Relaxed point defects in Sr11InSb9 (Iba2)

Each is one defect in a periodic cell, named by the atoms that it adds and removes. Nearby atoms may have rearranged, and its site needn't be the most stable one. Unless it was free, the lattice is the bulk crystal's, which may come from another functional.

One Sr vacancy (In8Sb72Sr87, charge -2), relaxed in r2SCAN+rVV10:
167
Lattice="-12.4231 13.1304 0 -12.4231 -13.1304 0 -12.4231 0 17.5726" pbc="T T T"
Sr -12.422 0 0.011
Sr -18.636 6.565 0.008
Sr -11.554 -9.767 0.397
Sr -13.324 -3.677 0.384
Sr -19.578 -2.897 0.387
Sr -7.093 -2.909 0.384
Sr -17.753 2.908 0.384
Sr -5.267 2.895 0.385
Sr -11.522 3.674 0.384
Sr -13.291 9.762 0.395
Sr -3.723 -0.684 0.747
Sr -21.118 0.683 0.753
Sr -14.688 -7.35 0.881
Sr -10.15 -5.946 0.901
Sr -16.361 -0.705 0.898
Sr -8.483 0.703 0.901
Sr -14.698 5.944 0.899
Sr -10.16 7.348 0.882
Sr -14.353 -10.948 3.106
Sb -17.034 -8.095 3.1
Sb -20.236 -5.037 3.096
Sb -7.82 -5.04 3.095
Sr -16.666 -4.302 3.144
Sr -10.426 -2.299 3.143
Sr -22.919 -2.18 3.105
Sb -14.019 -1.533 3.092
Sb -10.829 1.536 3.09
Sr -14.42 2.299 3.144
Sr -8.181 4.304 3.145
Sb -17.026 5.038 3.098
Sb -11.996 -7.997 3.181
Sb -12.833 -5.244 3.197
Sb -19.045 -1.366 3.212
Sb -6.646 -1.369 3.214
Sb -18.201 1.366 3.213
Sb -5.799 1.363 3.21
Sb -23.183 1.567 3.24
Sr -20.631 4.229 3.166
Sb -12.014 5.244 3.195
Sb -12.851 7.998 3.185
Sr -16.639 8.902 3.165
Sb -14.085 11.564 3.24
In -18.636 -6.565 5.029
In -12.422 0 5.014
In -18.635 6.564 5.02
In -24.846 0 5.073
Sr -14.709 -7.36 5.42
Sr -22.56 -5.768 5.422
Sr -10.118 -5.823 5.429
Sr -16.328 -0.766 5.436
Sr -8.519 0.768 5.437
Sr -14.727 5.826 5.428
Sr -20.914 0.756 5.471
Sr -16.356 12.376 5.468
Sr -17.515 -10.137 5.928
Sr -13.536 -3.596 5.914
Sr -19.755 -2.995 5.929
Sr -7.336 -2.99 5.941
Sr -17.51 2.989 5.94
Sr -11.31 3.596 5.914
Sr -23.721 3.579 5.96
Sr -13.55 9.552 5.962
Sb -20.466 -8.377 6.471
Sb -16.804 -4.754 6.469
Sb -23.017 -1.834 6.484
Sb -10.603 -1.825 6.461
Sb -26.675 1.832 6.484
Sb -14.243 1.822 6.461
Sb -20.447 4.75 6.484
Sb -16.824 8.379 6.481
Sb -12.423 -6.568 7.526
Sb -18.617 -0.008 7.547
Sb -6.228 0.006 7.547
Sb -12.423 6.567 7.526
Sb -16.439 -8.898 8.735
Sb -20.829 -4.23 8.736
Sb -14.622 -2.342 8.709
Sb -10.226 2.34 8.71
Sb -16.439 4.23 8.737
Sb -20.829 8.901 8.74
Sr -18.634 -6.564 8.787
Sb -27.041 -2.343 8.763
Sr -24.847 -0.001 8.782
Sr -12.423 -0.001 8.768
Sb -22.65 2.338 8.76
Sr -18.634 6.565 8.8
Sr -19.545 -10.208 9.168
Sr -23.931 -3.65 9.178
Sr -11.509 -3.643 9.159
Sr -17.724 -2.924 9.17
Sr -19.542 2.918 9.175
Sr -25.76 3.648 9.179
Sr -13.337 3.643 9.159
Sr -17.726 10.211 9.177
Sr -22.566 -7.273 9.679
Sr -14.701 -5.859 9.681
Sr -20.914 -0.71 9.696
Sr -8.492 -0.714 9.704
Sr -28.779 0.707 9.698
Sr -16.356 0.714 9.705
Sr -22.567 5.867 9.692
Sr -14.701 7.262 9.692
Sr -22.898 -10.876 11.919
Sb -20.229 -8.08 11.869
Sb -17.039 -5.052 11.866
Sr -20.613 -4.292 11.946
Sr -14.371 -2.252 11.918
Sb -23.246 -1.534 11.902
Sb -10.834 -1.517 11.88
Sb -26.446 1.532 11.899
Sb -14.012 1.518 11.877
Sr -29.079 4.292 11.944
Sr -16.642 4.281 11.946
Sb -20.237 5.039 11.89
Sb -17.033 8.091 11.887
Sr -20.628 8.852 11.948
Sb -25.279 -7.94 11.982
Sb -24.429 -5.206 11.996
Sr -26.825 -2.28 11.962
Sb -30.627 -1.366 12.001
Sb -18.237 -1.371 11.988
Sb -31.453 1.375 11.99
Sb -19.067 1.369 12.003
Sr -22.867 2.281 11.96
Sb -25.259 5.202 11.994
Sb -24.412 7.938 11.984
In -18.633 -6.565 13.815
In -24.846 -0.001 13.833
In -18.634 6.566 13.832
In -12.424 0.001 13.92
Sr -22.544 -7.394 14.239
Sr -27.157 -5.813 14.242
Sr -33.388 -0.757 14.236
Sr -20.942 -0.776 14.247
Sr -28.749 0.778 14.249
Sr -16.304 0.76 14.237
Sr -22.537 5.814 14.24
Sr -27.15 7.394 14.241
Sr -25.94 -9.57 14.728
Sr -23.727 -3.61 14.733
Sr -29.951 -2.986 14.73
Sr -17.509 -2.987 14.708
Sr -32.184 2.989 14.71
Sr -19.742 2.986 14.73
Sr -25.965 3.609 14.733
Sr -23.751 9.569 14.728
Sb -22.977 -11.262 15.182
Sb -14.293 -1.869 15.183
Sb -20.458 -4.756 15.262
Sb -26.67 -1.826 15.278
Sb -23.022 1.825 15.273
Sb -16.796 4.725 15.269
Sb -29.233 4.752 15.262
Sb -20.473 8.405 15.269
Sb -24.846 -6.599 16.312
Sb -31.071 0.012 16.321
Sb -18.622 -0.014 16.321
Sb -24.846 6.596 16.312
Sb -20.867 -8.904 17.525
Sb -28.861 -4.229 17.517
Sb -16.403 -4.227 17.524
Sb -22.64 -2.34 17.512
Sb -14.599 2.238 17.467
Sb -27.052 2.338 17.512
Sb -20.831 4.225 17.517
Sb -22.669 10.894 17.467
Sr -18.636 6.565 17.558
